Relaxed structures: C2/c ZnSiO3(100) on P63/mmc MoS2(0001)

1 cell of ZnSiO3(100) on 6 of MoS2(0001), with [001] along [1-100]; the film is strained by +4.6% and +4.1% in the plane and −3.2% along its normal. The learned potential PET-MAD placed the film on the substrate, for up to three pairs of terminations. DFT then relaxed up to 6 Å on each side of the interface, with the rest of the substrate held and the rest of the film rigid, and the same atoms of each slab alone.

The interface (24 Mo, 48 O, 48 S, 16 Si and 16 Zn atoms), relaxed in r2SCAN+rVV10:
152
Lattice="0 5.4989 0 -9.5243 0 0 0 0 53.76" pbc="T T F"
S -7.938 0.918 6.75
S -4.763 0.918 6.75
S -1.589 0.918 6.75
S -6.351 3.667 6.75
S -3.176 3.667 6.75
S -0.001 3.667 6.75
Mo -6.352 1.833 8.306
Mo -3.177 1.833 8.306
Mo -0.002 1.833 8.306
Mo -7.939 4.583 8.306
Mo -4.764 4.583 8.306
Mo -1.59 4.583 8.306
S -7.939 0.918 9.861
S -4.764 0.918 9.861
S -1.589 0.918 9.861
S -6.352 3.668 9.861
S -3.177 3.668 9.861
S -0.002 3.668 9.861
S -6.349 1.833 12.911
S -3.175 1.833 12.911
S 0 1.833 12.911
S -7.937 4.582 12.911
S -4.762 4.582 12.911
S -1.587 4.582 12.911
Mo -7.937 0.916 14.467
Mo -4.762 0.916 14.467
Mo -1.587 0.916 14.467
Mo -6.349 3.666 14.467
Mo -3.175 3.666 14.467
Mo 0 3.666 14.467
S -6.349 1.833 16.023
S -3.175 1.833 16.023
S 0 1.833 16.023
S -7.937 4.582 16.023
S -4.762 4.582 16.023
S -1.587 4.582 16.023
S -7.937 0.916 19.112
S -4.762 0.916 19.112
S -1.587 0.916 19.112
S -6.349 3.666 19.112
S -3.175 3.666 19.112
S 0 3.666 19.112
Mo -6.349 1.833 20.668
Mo -3.175 1.833 20.668
Mo 0 1.833 20.668
Mo -7.937 4.582 20.668
Mo -4.762 4.582 20.668
Mo -1.587 4.582 20.668
S -7.937 0.916 22.224
S -4.762 0.916 22.224
S -1.587 0.916 22.224
S -6.349 3.666 22.224
S -3.175 3.666 22.224
S 0 3.666 22.224
S -6.357 1.846 25.314
S -3.173 1.836 25.287
S -0.001 1.84 25.301
S -7.946 4.605 25.311
S -4.763 4.598 25.285
S -1.587 4.59 25.288
Mo -6.339 3.694 26.849
Mo -3.178 3.674 26.837
Mo -7.956 0.938 26.874
Mo -4.747 0.922 26.85
Mo -1.59 0.923 26.851
Mo -0.017 3.667 26.855
S -3.17 1.845 28.404
S -0.027 1.843 28.429
S -6.328 1.86 28.391
S -7.948 4.584 28.396
S -4.742 4.595 28.412
S -1.607 4.586 28.4
Zn -6.026 2.439 30.731
Zn -8.222 3.943 30.904
O -0.292 4.689 31.098
O -7.887 2.004 31.241
O -6.341 4.361 31.218
O -2.52 0.294 31.402
O -2.379 3.05 31.379
O -4.662 1.645 31.556
Si -1.68 4.469 31.848
Si -3.13 1.701 31.95
Si -7.874 1.816 32.877
Si -6.28 4.545 32.861
O -6.973 0.486 33.216
O -7.216 3.263 33.378
O -1.567 4.432 33.485
O -9.317 1.6 33.558
O -2.99 1.717 33.588
O -4.834 4.366 33.551
Zn -3.439 0.032 34.593
Zn -0.246 0.011 34.571
Zn -4.416 2.777 34.586
Zn -1.216 2.755 34.552
O -4.878 1.189 35.582
O -9.308 3.935 35.584
O -1.485 1.117 35.69
O -3.139 3.877 35.674
O -7.282 2.216 35.854
O -6.888 4.958 35.861
Si -6.316 0.945 36.296
Si -7.867 3.697 36.291
Si -1.548 1.099 37.316
Si -3.099 3.849 37.305
O -2.526 5.335 37.744
O -2.13 2.582 37.751
O -6.292 0.91 37.934
O -7.899 3.634 37.926
O -0.103 0.784 37.989
O -4.557 3.571 37.962
Zn -8.157 1.913 38.99
Zn -4.915 1.946 38.993
Zn -9.262 4.657 39.002
Zn -6.023 4.69 39.003
O -4.55 0.319 40.007
O -0.094 3.03 40.03
O -7.885 0.195 40.057
O -6.274 2.971 40.071
O -2.52 4.03 40.244
O -2.126 1.273 40.25
Si -3.105 0.012 40.681
Si -1.553 2.759 40.686
Si -7.861 0.164 41.695
Si -6.31 2.913 41.706
O -7.289 1.65 42.133
O -6.892 4.396 42.141
O -1.53 2.724 42.324
O -3.137 5.448 42.316
O -4.865 2.598 42.379
O -9.319 5.385 42.352
Zn -4.383 1.069 43.449
Zn -1.183 1.069 43.405
Zn -3.475 3.809 43.398
Zn -0.257 3.831 43.403
O -9.304 2.237 44.405
O -4.87 4.977 44.428
O -3.165 2.229 44.525
O -6.866 3.203 44.538
O -1.48 4.955 44.506
O -7.291 0.463 44.655
Si -7.85 1.949 45.032
Si -6.321 4.696 45.06
Si -3.032 2.229 46.176
Si -1.546 5.002 46.161
O -2.091 0.973 46.544
O -2.432 3.693 46.589
O -7.78 2.095 46.68
O -6.431 4.535 46.69
O -0.145 5.005 46.915
O -4.37 1.887 46.968
Zn -5.936 2.672 47.032
Zn -8.319 3.9 47.02

The strained slab of C2/c ZnSiO3(100) alone (48 O, 16 Si and 16 Zn atoms), relaxed in r2SCAN+rVV10:
80
Lattice="0 5.4989 0 -9.5243 0 0 0 0 30.24" pbc="T T F"
Zn -5.881 2.655 7.129
Zn -8.256 3.933 7.111
O -0.335 4.628 7.061
O -4.574 1.52 7.343
O -7.769 2.056 7.433
O -6.411 4.469 7.432
O -2.315 2.915 7.529
O -2.542 0.143 7.598
Si -1.64 4.349 7.933
Si -3.129 1.584 8.01
Si -7.865 1.885 9.062
Si -6.331 4.635 9.08
O -6.887 0.622 9.455
O -7.325 3.385 9.578
O -1.443 4.324 9.571
O -9.31 1.58 9.697
O -3.138 1.64 9.663
O -4.879 4.346 9.712
Zn -3.503 0.03 10.744
Zn -1.173 2.743 10.705
Zn -4.398 2.767 10.733
Zn -0.283 5.49 10.694
O -1.507 1.129 11.82
O -4.879 1.199 11.756
O -9.331 3.946 11.758
O -3.142 3.893 11.808
O -7.294 2.229 11.995
O -6.9 4.971 12.002
Si -6.327 0.958 12.437
Si -7.879 3.709 12.433
Si -3.111 3.861 13.447
Si -1.56 1.112 13.457
O -2.141 2.595 13.892
O -2.538 5.347 13.885
O -0.115 0.797 14.131
O -6.304 0.922 14.075
O -7.911 3.647 14.067
O -4.569 3.583 14.104
Zn -8.169 1.925 15.131
Zn -4.927 1.959 15.134
Zn -9.274 4.67 15.143
Zn -6.035 4.703 15.144
O -4.562 0.332 16.148
O -7.897 0.207 16.198
O -6.286 2.983 16.213
O -0.106 3.043 16.171
O -2.138 1.286 16.392
O -2.532 4.043 16.385
Si -3.117 0.024 16.822
Si -1.565 2.771 16.827
Si -7.873 0.176 17.836
Si -6.322 2.925 17.847
O -7.301 1.662 18.275
O -6.903 4.409 18.282
O -4.877 2.611 18.52
O -1.542 2.736 18.465
O -9.331 5.397 18.493
O -3.149 5.46 18.457
Zn -1.195 1.081 19.546
Zn -3.487 3.822 19.539
Zn -0.269 3.844 19.544
Zn -4.395 1.081 19.59
O -9.316 2.249 20.546
O -4.882 4.989 20.569
O -1.492 4.968 20.647
O -3.177 2.242 20.667
O -6.878 3.215 20.679
O -7.303 0.476 20.797
Si -7.862 1.961 21.173
Si -6.333 4.708 21.201
Si -3.044 2.241 22.318
Si -1.558 5.014 22.303
O -2.103 0.986 22.685
O -2.444 3.706 22.73
O -7.792 2.108 22.821
O -6.443 4.547 22.831
O -4.381 1.9 23.109
O -0.157 5.018 23.057
Zn -5.947 2.684 23.173
Zn -8.331 3.913 23.161
